Relaxed structures from a DFT study of CoCp(CO)2 adsorbed on Si-terminated CoSi2(111) precovered with 16.1 Si per nm²

They can include metastable forms and reference structures, such as a clean host or a free molecule. Learned potentials proposed many of the starting structures, and made any amorphous part.

A slab (C7Co49H5O2Si120), relaxed in rev-vdW-DF2 with the first 72 atoms held:
183
Lattice="13.1029 0 0 -6.5515 11.3475 0 0 0 32.5" pbc="T T F"
Si 4.368 0 6
Si 10.919 0 6
Si 1.092 1.891 6
Si 7.643 1.891 6
Si -2.184 3.783 6
Si 4.368 3.783 6
Si 1.092 5.674 6
Si 7.643 5.674 6
Si -2.184 7.565 6
Si 4.368 7.565 6
Si -5.46 9.456 6
Si 1.092 9.456 6
Co 2.184 0 6.772
Co 8.735 0 6.772
Co -1.092 1.891 6.772
Co 5.46 1.891 6.772
Co 2.184 3.783 6.772
Co 8.735 3.783 6.772
Co -1.092 5.674 6.772
Co 5.459 5.674 6.772
Co -4.368 7.565 6.772
Co 2.184 7.565 6.772
Co -1.092 9.456 6.772
Co 5.459 9.456 6.772
Si 0 0 7.544
Si 6.551 0 7.544
Si 3.276 1.891 7.544
Si 9.827 1.891 7.544
Si 0 3.783 7.544
Si 6.551 3.783 7.544
Si -3.276 5.674 7.544
Si 3.276 5.674 7.544
Si 0 7.565 7.544
Si 6.551 7.565 7.544
Si -3.276 9.456 7.544
Si 3.276 9.456 7.544
Si 2.184 0 9.088
Si 8.735 0 9.088
Si -1.092 1.891 9.088
Si 5.46 1.891 9.088
Si 2.184 3.783 9.088
Si 8.735 3.783 9.088
Si -1.092 5.674 9.088
Si 5.459 5.674 9.088
Si -4.368 7.565 9.088
Si 2.184 7.565 9.088
Si -1.092 9.456 9.088
Si 5.459 9.456 9.088
Co 0 0 9.861
Co 6.551 0 9.861
Co 3.276 1.891 9.861
Co 9.827 1.891 9.861
Co 0 3.783 9.861
Co 6.551 3.783 9.861
Co -3.276 5.674 9.861
Co 3.276 5.674 9.861
Co 0 7.565 9.861
Co 6.551 7.565 9.861
Co -3.276 9.456 9.861
Co 3.276 9.456 9.861
Si 4.368 0 10.633
Si 10.919 0 10.633
Si 1.092 1.891 10.633
Si 7.643 1.891 10.633
Si -2.184 3.783 10.633
Si 4.368 3.783 10.633
Si 1.092 5.674 10.633
Si 7.643 5.674 10.633
Si -2.184 7.565 10.633
Si 4.368 7.565 10.633
Si -5.46 9.456 10.633
Si 1.092 9.456 10.633
Si 0.001 0.007 12.177
Si 3.27 1.893 12.177
Si 9.832 1.896 12.178
Si 0 3.784 12.169
Si 6.548 3.782 12.178
Si -3.273 5.67 12.176
Si 3.27 5.672 12.178
Si 0.001 7.561 12.177
Si 6.551 7.564 12.178
Si -3.274 9.451 12.178
Si 3.277 9.459 12.179
Si 0.001 11.346 12.178
Co 4.366 0.001 12.94
Co 7.648 1.892 12.941
Co 7.644 5.672 12.946
Co 4.366 7.563 12.942
Co -5.461 9.46 12.94
Co 1.093 9.454 12.947
Co 10.922 0.006 12.951
Co 1.089 1.897 12.957
Co -2.18 3.784 12.957
Co 4.362 3.783 12.952
Co 1.09 5.672 12.958
Co -2.181 7.559 12.955
Si 2.184 0.001 13.709
Si 8.736 0.001 13.713
Si -1.092 1.894 13.729
Si 5.462 1.891 13.705
Si 2.183 3.784 13.729
Si 8.735 3.783 13.715
Si -1.09 5.673 13.728
Si 5.459 5.674 13.713
Si -4.368 7.566 13.706
Si 2.185 7.566 13.716
Si -1.092 9.457 13.707
Si 5.459 9.456 13.706
Si 4.367 0.003 15.239
Si 7.649 1.888 15.24
Si 7.643 5.672 15.246
Si 4.365 7.557 15.241
Si 1.091 9.453 15.247
Si 7.637 9.458 15.238
Si 10.92 0.001 15.252
Si 1.094 1.885 15.253
Si 4.364 3.78 15.253
Si 10.908 3.781 15.253
Si 1.096 5.679 15.254
Si -2.183 7.559 15.257
Co 5.47 1.891 16.041
Co 8.728 7.573 16.042
Co 5.453 9.448 16.041
Co -1.096 9.464 16.043
Co -1.094 1.893 16.088
Co 2.183 3.783 16.09
Co 8.73 3.778 16.061
Co -1.09 5.668 16.088
Co 5.459 5.67 16.054
Co 2.189 7.566 16.062
Co -4.367 11.345 16.051
Co 2.186 11.345 16.054
Si 0.002 3.781 16.688
Si 6.556 0 16.766
Si 3.288 1.886 16.765
Si 9.821 1.889 16.785
Si 6.551 3.784 16.775
Si 3.282 5.679 16.786
Si 9.818 5.681 16.769
Si 0.001 7.576 16.77
Si 6.549 7.563 16.766
Si -3.276 9.458 16.764
Si 3.276 9.458 16.775
Si 6.551 11.337 16.765
Si 5.5 1.881 18.357
Si 12.002 1.882 18.418
Si 2.185 3.779 18.42
Si 8.72 3.766 18.384
Si -1.087 5.651 18.424
Si 5.47 5.659 18.376
Si 2.192 7.562 18.385
Si 8.716 7.589 18.36
Si 5.436 9.409 18.357
Si -1.115 9.477 18.362
Si -4.366 11.33 18.37
Si 2.178 11.325 18.376
Si 9.794 5.691 19.347
Si 3.328 1.871 19.353
Si 9.801 1.867 19.42
Si 6.546 3.77 19.435
Si 3.296 5.676 19.422
Si -0.012 7.594 19.35
Si 6.547 7.55 19.423
Si 3.275 9.447 19.433
Si -3.281 9.451 19.43
Si 0.001 11.337 19.423
Si 6.529 11.285 19.354
Si 0.005 3.76 19.453
H 1.38 1.371 21.116
C 1.081 1.897 22.018
Co 0.013 3.752 22.113
C -1.707 4.085 22.085
C 0.582 5.41 22.088
O 10.275 4.28 22.256
O 0.971 6.478 22.265
H 12.139 1.084 22.408
H 2.813 3.259 22.394
C -0.151 1.744 22.706
C 1.836 2.888 22.698
C -0.109 2.568 23.896
C 1.109 3.269 23.891
H -0.905 2.662 24.631
H 1.43 4.007 24.622

A slab (C7Co49H5O2Si120), relaxed in rev-vdW-DF2 with the first 72 atoms held:
183
Lattice="13.1029 0 0 -6.5515 11.3475 0 0 0 32.5" pbc="T T F"
Si 4.368 0 6
Si 10.919 0 6
Si 1.092 1.891 6
Si 7.643 1.891 6
Si -2.184 3.783 6
Si 4.368 3.783 6
Si 1.092 5.674 6
Si 7.643 5.674 6
Si -2.184 7.565 6
Si 4.368 7.565 6
Si -5.46 9.456 6
Si 1.092 9.456 6
Co 2.184 0 6.772
Co 8.735 0 6.772
Co -1.092 1.891 6.772
Co 5.46 1.891 6.772
Co 2.184 3.783 6.772
Co 8.735 3.783 6.772
Co -1.092 5.674 6.772
Co 5.459 5.674 6.772
Co -4.368 7.565 6.772
Co 2.184 7.565 6.772
Co -1.092 9.456 6.772
Co 5.459 9.456 6.772
Si 0 0 7.544
Si 6.551 0 7.544
Si 3.276 1.891 7.544
Si 9.827 1.891 7.544
Si 0 3.783 7.544
Si 6.551 3.783 7.544
Si -3.276 5.674 7.544
Si 3.276 5.674 7.544
Si 0 7.565 7.544
Si 6.551 7.565 7.544
Si -3.276 9.456 7.544
Si 3.276 9.456 7.544
Si 2.184 0 9.088
Si 8.735 0 9.088
Si -1.092 1.891 9.088
Si 5.46 1.891 9.088
Si 2.184 3.783 9.088
Si 8.735 3.783 9.088
Si -1.092 5.674 9.088
Si 5.459 5.674 9.088
Si -4.368 7.565 9.088
Si 2.184 7.565 9.088
Si -1.092 9.456 9.088
Si 5.459 9.456 9.088
Co 0 0 9.861
Co 6.551 0 9.861
Co 3.276 1.891 9.861
Co 9.827 1.891 9.861
Co 0 3.783 9.861
Co 6.551 3.783 9.861
Co -3.276 5.674 9.861
Co 3.276 5.674 9.861
Co 0 7.565 9.861
Co 6.551 7.565 9.861
Co -3.276 9.456 9.861
Co 3.276 9.456 9.861
Si 4.368 0 10.633
Si 10.919 0 10.633
Si 1.092 1.891 10.633
Si 7.643 1.891 10.633
Si -2.184 3.783 10.633
Si 4.368 3.783 10.633
Si 1.092 5.674 10.633
Si 7.643 5.674 10.633
Si -2.184 7.565 10.633
Si 4.368 7.565 10.633
Si -5.46 9.456 10.633
Si 1.092 9.456 10.633
Si 3.273 1.893 12.176
Si 9.831 1.889 12.179
Si -0.006 3.782 12.176
Si 6.554 3.78 12.176
Si 3.277 5.677 12.175
Si 9.818 5.669 12.18
Si -0.006 7.571 12.174
Si 6.551 7.561 12.178
Si -3.278 9.451 12.177
Si 3.282 9.459 12.181
Si 0.002 11.344 12.177
Si 6.549 11.343 12.176
Co 4.365 0 12.939
Co 1.082 1.888 12.943
Co 7.65 1.889 12.941
Co 4.374 3.788 12.943
Co 1.087 5.681 12.933
Co 7.641 9.452 12.946
Co 10.925 0.006 12.962
Co 10.918 3.778 12.952
Co 7.633 5.67 12.963
Co -2.19 7.561 12.951
Co 4.372 7.561 12.953
Co 1.095 9.457 12.952
Si 8.739 0.001 13.721
Si -1.094 1.893 13.742
Si 5.465 1.887 13.698
Si 2.183 3.782 13.682
Si 8.73 3.78 13.719
Si -1.1 5.675 13.712
Si 5.459 5.674 13.741
Si 2.186 7.571 13.708
Si 8.73 7.561 13.721
Si -1.094 9.455 13.705
Si 5.461 9.458 13.717
Si -4.368 11.341 13.705
Si 1.087 1.857 15.232
Si 7.652 1.884 15.242
Si 4.385 3.761 15.23
Si 10.889 3.777 15.245
Si 1.075 5.689 15.21
Si 4.378 7.575 15.245
Si 7.638 9.445 15.248
Si -2.185 11.341 15.237
Si 10.926 0.011 15.268
Si 7.623 5.667 15.269
Si -2.193 7.558 15.253
Si 1.092 9.455 15.252
Co 5.474 1.884 16.037
Co 2.18 3.768 16.009
Co -1.098 9.456 16.041
Co 8.742 -0.001 16.065
Co -1.086 1.914 16.127
Co 8.725 3.775 16.067
Co -1.096 5.661 16.071
Co 5.434 5.666 16.128
Co 2.187 7.559 16.064
Co 8.727 7.556 16.064
Co 5.46 9.455 16.061
Co -4.371 11.335 16.051
Si 0.017 3.795 16.616
Si 3.249 5.656 16.601
Si 3.289 1.876 16.729
Si 0.001 -0.001 16.792
Si 9.822 1.891 16.808
Si 6.547 3.774 16.799
Si 9.818 5.668 16.787
Si -0.007 7.569 16.764
Si 6.547 7.563 16.801
Si -3.281 9.447 16.773
Si 3.276 9.458 16.78
Si 0.004 11.341 16.768
Si 2.145 3.707 18.288
Si 5.486 1.869 18.351
Si 8.711 3.764 18.392
Si -1.11 5.664 18.389
Si 8.714 7.545 18.392
Si 2.162 7.554 18.381
Si 5.432 9.422 18.381
Si -1.133 9.48 18.36
Si -4.38 11.311 18.373
Si 2.167 11.319 18.392
Si -1.097 1.913 18.474
Si 5.407 5.643 18.481
Si 3.304 1.863 19.327
Si 3.121 5.572 19.34
Si -0.037 7.597 19.331
Si 9.786 1.867 19.439
Si 6.539 3.739 19.447
Si 9.799 5.652 19.417
Si 6.534 7.553 19.437
Si -3.299 9.434 19.43
Si 3.261 9.43 19.432
Si -0.019 11.331 19.427
Si 6.528 11.298 19.389
Si 0.044 3.839 19.459
H 1.427 1.462 21.224
C 2.309 5.426 21.245
Co 0.72 4.249 21.655
C -0.33 5.615 21.86
C 1.151 2.198 21.974
H -1.088 1.999 22.057
O 2.803 6.097 22.098
O -1.072 6.43 22.208
C -0.177 2.461 22.433
H 3.137 3.031 22.595
C 2.057 3.01 22.72
C -0.085 3.444 23.455
C 1.294 3.791 23.634
H -0.924 3.884 23.99
H 1.683 4.534 24.325

A slab (C7Co49H5O2Si120), relaxed in rev-vdW-DF2 with the first 72 atoms held:
183
Lattice="13.1029 0 0 -6.5515 11.3475 0 0 0 32.5" pbc="T T F"
Si 4.368 0 6
Si 10.919 0 6
Si 1.092 1.891 6
Si 7.643 1.891 6
Si -2.184 3.783 6
Si 4.368 3.783 6
Si 1.092 5.674 6
Si 7.643 5.674 6
Si -2.184 7.565 6
Si 4.368 7.565 6
Si -5.46 9.456 6
Si 1.092 9.456 6
Co 2.184 0 6.772
Co 8.735 0 6.772
Co -1.092 1.891 6.772
Co 5.46 1.891 6.772
Co 2.184 3.783 6.772
Co 8.735 3.783 6.772
Co -1.092 5.674 6.772
Co 5.459 5.674 6.772
Co -4.368 7.565 6.772
Co 2.184 7.565 6.772
Co -1.092 9.456 6.772
Co 5.459 9.456 6.772
Si 0 0 7.544
Si 6.551 0 7.544
Si 3.276 1.891 7.544
Si 9.827 1.891 7.544
Si 0 3.783 7.544
Si 6.551 3.783 7.544
Si -3.276 5.674 7.544
Si 3.276 5.674 7.544
Si 0 7.565 7.544
Si 6.551 7.565 7.544
Si -3.276 9.456 7.544
Si 3.276 9.456 7.544
Si 2.184 0 9.088
Si 8.735 0 9.088
Si -1.092 1.891 9.088
Si 5.46 1.891 9.088
Si 2.184 3.783 9.088
Si 8.735 3.783 9.088
Si -1.092 5.674 9.088
Si 5.459 5.674 9.088
Si -4.368 7.565 9.088
Si 2.184 7.565 9.088
Si -1.092 9.456 9.088
Si 5.459 9.456 9.088
Co 0 0 9.861
Co 6.551 0 9.861
Co 3.276 1.891 9.861
Co 9.827 1.891 9.861
Co 0 3.783 9.861
Co 6.551 3.783 9.861
Co -3.276 5.674 9.861
Co 3.276 5.674 9.861
Co 0 7.565 9.861
Co 6.551 7.565 9.861
Co -3.276 9.456 9.861
Co 3.276 9.456 9.861
Si 4.368 0 10.633
Si 10.919 0 10.633
Si 1.092 1.891 10.633
Si 7.643 1.891 10.633
Si -2.184 3.783 10.633
Si 4.368 3.783 10.633
Si 1.092 5.674 10.633
Si 7.643 5.674 10.633
Si -2.184 7.565 10.633
Si 4.368 7.565 10.633
Si -5.46 9.456 10.633
Si 1.092 9.456 10.633
Si 13.099 0.002 12.178
Si 3.266 1.893 12.181
Si 9.828 1.886 12.177
Si 0.004 3.781 12.175
Si 6.545 3.78 12.176
Si 3.277 5.671 12.179
Si 9.827 5.67 12.175
Si 0.002 7.563 12.177
Si 6.549 7.568 12.175
Si -3.276 9.458 12.178
Si 3.281 9.451 12.18
Si -0.006 11.339 12.176
Co 7.637 1.882 12.933
Co -2.173 3.776 12.943
Co 1.096 5.671 12.946
Co 7.635 5.678 12.941
Co -2.184 7.562 12.942
Co -5.462 9.462 12.942
Co 1.095 9.454 12.95
Co 4.364 0.003 12.953
Co 10.92 0.001 12.953
Co 1.081 1.891 12.963
Co 4.367 3.783 12.954
Co 4.371 7.558 12.959
Si 2.18 0.002 13.723
Si 5.452 1.889 13.717
Si 12.009 1.888 13.744
Si 2.179 3.78 13.719
Si 8.738 3.783 13.673
Si -1.087 5.676 13.707
Si 5.458 5.673 13.735
Si -4.369 7.572 13.697
Si 2.186 7.561 13.718
Si -1.092 9.454 13.706
Si 5.461 9.452 13.717
Si 2.184 11.339 13.713
Si 7.625 1.86 15.21
Si -2.16 3.789 15.23
Si 4.341 3.777 15.248
Si 1.095 5.665 15.249
Si 7.644 5.694 15.226
Si -2.186 7.559 15.239
Si 7.636 9.462 15.242
Si 4.376 11.32 15.247
Si 1.068 1.888 15.271
Si 4.373 7.547 15.265
Si 1.092 9.445 15.251
Si -2.193 11.345 15.254
Co 8.739 3.776 15.992
Co 8.725 7.576 16.037
Co -1.098 9.447 16.038
Co 2.173 0.002 16.066
Co 5.456 1.891 16.085
Co 11.98 1.88 16.132
Co 2.174 3.776 16.066
Co -1.085 5.67 16.055
Co 5.467 5.653 16.116
Co 2.186 7.556 16.058
Co 5.462 9.447 16.064
Co 2.182 11.345 16.073
Si 9.801 1.896 16.613
Si 6.574 3.771 16.593
Si -3.276 5.685 16.724
Si 3.266 1.888 16.787
Si -0.006 3.777 16.806
Si 3.273 5.666 16.798
Si 0.004 7.563 16.771
Si 6.553 7.56 16.796
Si 3.278 9.446 16.777
Si -3.278 9.46 16.767
Si -0.007 11.332 16.776
Si 6.548 11.34 16.808
Si 8.79 3.773 18.263
Si 5.46 1.856 18.41
Si 2.191 3.763 18.389
Si -1.071 5.665 18.381
Si 2.186 7.537 18.383
Si 8.718 7.587 18.352
Si -1.114 9.4 18.355
Si 5.474 9.437 18.386
Si -4.361 11.338 18.395
Si 2.174 11.329 18.391
Si 11.964 1.873 18.483
Si 5.488 5.638 18.468
Si 6.688 3.706 19.331
Si 9.813 5.689 19.3
Si 3.273 1.878 19.441
Si 0.016 3.776 19.421
Si 3.271 5.651 19.432
Si 0.008 7.548 19.428
Si 6.569 7.565 19.445
Si -3.277 9.437 19.424
Si 3.29 9.419 19.391
Si -0.034 11.274 19.364
Si 6.564 11.318 19.44
Si 9.725 1.915 19.462
C 7.441 3.505 21.251
H 1.836 10.886 21.311
Co 9.047 2.348 21.658
C 10.113 3.709 21.805
C 8.648 0.299 22.043
H 10.89 0.146 22.133
O 6.906 4.129 22.115
O -2.224 4.513 22.128
C 9.97 0.602 22.493
H 6.646 1.111 22.633
C 7.726 1.115 22.76
C 9.856 1.615 23.485
C 8.473 1.941 23.65
H 10.685 2.089 24.006
H 8.067 2.7 24.313

A slab (C7Co49H5O2Si120), relaxed in rev-vdW-DF2 with the first 72 atoms held:
183
Lattice="13.1029 0 0 -6.5515 11.3475 0 0 0 32.5" pbc="T T F"
Si 4.368 0 6
Si 10.919 0 6
Si 1.092 1.891 6
Si 7.643 1.891 6
Si -2.184 3.783 6
Si 4.368 3.783 6
Si 1.092 5.674 6
Si 7.643 5.674 6
Si -2.184 7.565 6
Si 4.368 7.565 6
Si -5.46 9.456 6
Si 1.092 9.456 6
Co 2.184 0 6.772
Co 8.735 0 6.772
Co -1.092 1.891 6.772
Co 5.46 1.891 6.772
Co 2.184 3.783 6.772
Co 8.735 3.783 6.772
Co -1.092 5.674 6.772
Co 5.459 5.674 6.772
Co -4.368 7.565 6.772
Co 2.184 7.565 6.772
Co -1.092 9.456 6.772
Co 5.459 9.456 6.772
Si 0 0 7.544
Si 6.551 0 7.544
Si 3.276 1.891 7.544
Si 9.827 1.891 7.544
Si 0 3.783 7.544
Si 6.551 3.783 7.544
Si -3.276 5.674 7.544
Si 3.276 5.674 7.544
Si 0 7.565 7.544
Si 6.551 7.565 7.544
Si -3.276 9.456 7.544
Si 3.276 9.456 7.544
Si 2.184 0 9.088
Si 8.735 0 9.088
Si -1.092 1.891 9.088
Si 5.46 1.891 9.088
Si 2.184 3.783 9.088
Si 8.735 3.783 9.088
Si -1.092 5.674 9.088
Si 5.459 5.674 9.088
Si -4.368 7.565 9.088
Si 2.184 7.565 9.088
Si -1.092 9.456 9.088
Si 5.459 9.456 9.088
Co 0 0 9.861
Co 6.551 0 9.861
Co 3.276 1.891 9.861
Co 9.827 1.891 9.861
Co 0 3.783 9.861
Co 6.551 3.783 9.861
Co -3.276 5.674 9.861
Co 3.276 5.674 9.861
Co 0 7.565 9.861
Co 6.551 7.565 9.861
Co -3.276 9.456 9.861
Co 3.276 9.456 9.861
Si 4.368 0 10.633
Si 10.919 0 10.633
Si 1.092 1.891 10.633
Si 7.643 1.891 10.633
Si -2.184 3.783 10.633
Si 4.368 3.783 10.633
Si 1.092 5.674 10.633
Si 7.643 5.674 10.633
Si -2.184 7.565 10.633
Si 4.368 7.565 10.633
Si -5.46 9.456 10.633
Si 1.092 9.456 10.633
Si 3.281 1.887 12.176
Si 9.824 1.885 12.178
Si 0.01 3.782 12.176
Si 6.545 3.78 12.18
Si -3.281 5.682 12.176
Si 3.274 5.672 12.178
Si 0.003 7.57 12.181
Si 6.545 7.567 12.176
Si -3.276 9.454 12.178
Si 3.272 9.451 12.177
Si -0.002 11.341 12.177
Si 6.552 11.341 12.18
Co 1.103 1.889 12.941
Co 7.641 1.88 12.945
Co -2.181 3.787 12.921
Co 7.636 5.682 12.941
Co 4.363 7.564 12.948
Co -2.182 11.343 12.948
Co 4.359 11.339 12.944
Co 4.362 3.78 12.955
Co 1.095 5.674 12.955
Co -2.185 7.568 12.956
Co 7.644 9.45 12.955
Co 1.096 9.464 12.966
Si 8.736 0 13.747
Si -1.087 1.885 13.675
Si 5.454 1.888 13.717
Si 2.185 3.781 13.729
Si 8.728 3.784 13.676
Si -1.088 5.68 13.705
Si 5.452 5.673 13.716
Si 2.185 7.569 13.724
Si 8.734 7.565 13.729
Si 5.46 9.449 13.716
Si -1.089 9.459 13.724
Si -4.364 11.34 13.716
Si 1.111 1.869 15.231
Si 7.616 1.874 15.238
Si 10.916 3.776 15.19
Si 7.614 5.679 15.231
Si 4.366 11.314 15.237
Si 4.349 3.776 15.259
Si 1.101 5.684 15.25
Si -2.178 7.578 15.251
Si 4.36 7.558 15.252
Si 7.647 9.436 15.259
Si 1.101 9.472 15.275
Si -2.186 11.338 15.252
Co 12.014 1.873 15.999
Co 8.719 3.776 16.001
Co 8.751 0.027 16.137
Co 5.448 1.883 16.063
Co 2.169 3.776 16.098
Co -1.095 5.667 16.064
Co 5.448 5.669 16.063
Co 8.738 7.548 16.099
Co 2.184 7.57 16.07
Co 5.458 9.442 16.062
Co -1.087 9.459 16.071
Co -4.366 11.334 16.063
Si 9.845 1.923 16.648
Si -0.017 3.764 16.628
Si 9.821 5.65 16.629
Si 6.553 0.004 16.81
Si 3.268 1.881 16.801
Si 6.534 3.778 16.754
Si 3.268 5.673 16.8
Si 0.001 7.566 16.781
Si 6.547 7.553 16.8
Si -3.272 9.449 16.8
Si 3.279 9.459 16.809
Si 6.556 11.33 16.754
Si 12.007 1.82 18.279
Si 8.677 3.741 18.283
Si 5.435 1.868 18.388
Si 2.159 3.755 18.444
Si -1.113 5.638 18.376
Si 5.441 5.647 18.388
Si 2.163 7.541 18.397
Si 8.726 7.53 18.444
Si -1.101 9.428 18.398
Si 5.453 9.423 18.387
Si -4.383 11.318 18.388
Si 8.759 0.04 18.488
Si -0.093 3.683 19.316
Si 9.787 5.542 19.317
Si 3.263 1.848 19.438
Si 9.9 2.013 19.407
Si 6.532 3.752 19.416
Si 3.265 5.657 19.436
Si -0.022 7.527 19.425
Si 6.522 7.532 19.437
Si -3.284 9.439 19.436
Si 3.271 9.42 19.424
Si -0.026 11.325 19.427
Si 6.533 11.317 19.417
C -0.828 3.475 21.285
C 10.065 4.818 21.281
Co 10.442 2.949 21.465
H 10.178 0.035 21.678
H 7.899 1.521 21.73
O -0.044 3.753 22.141
O -3.085 5.655 22.13
C 10.039 0.978 22.205
C 8.832 1.761 22.236
C 11.005 1.635 23.013
C 9.071 2.89 23.065
H 12.03 1.308 23.167
H 8.363 3.69 23.267
C 10.414 2.821 23.547
H 10.906 3.553 24.182
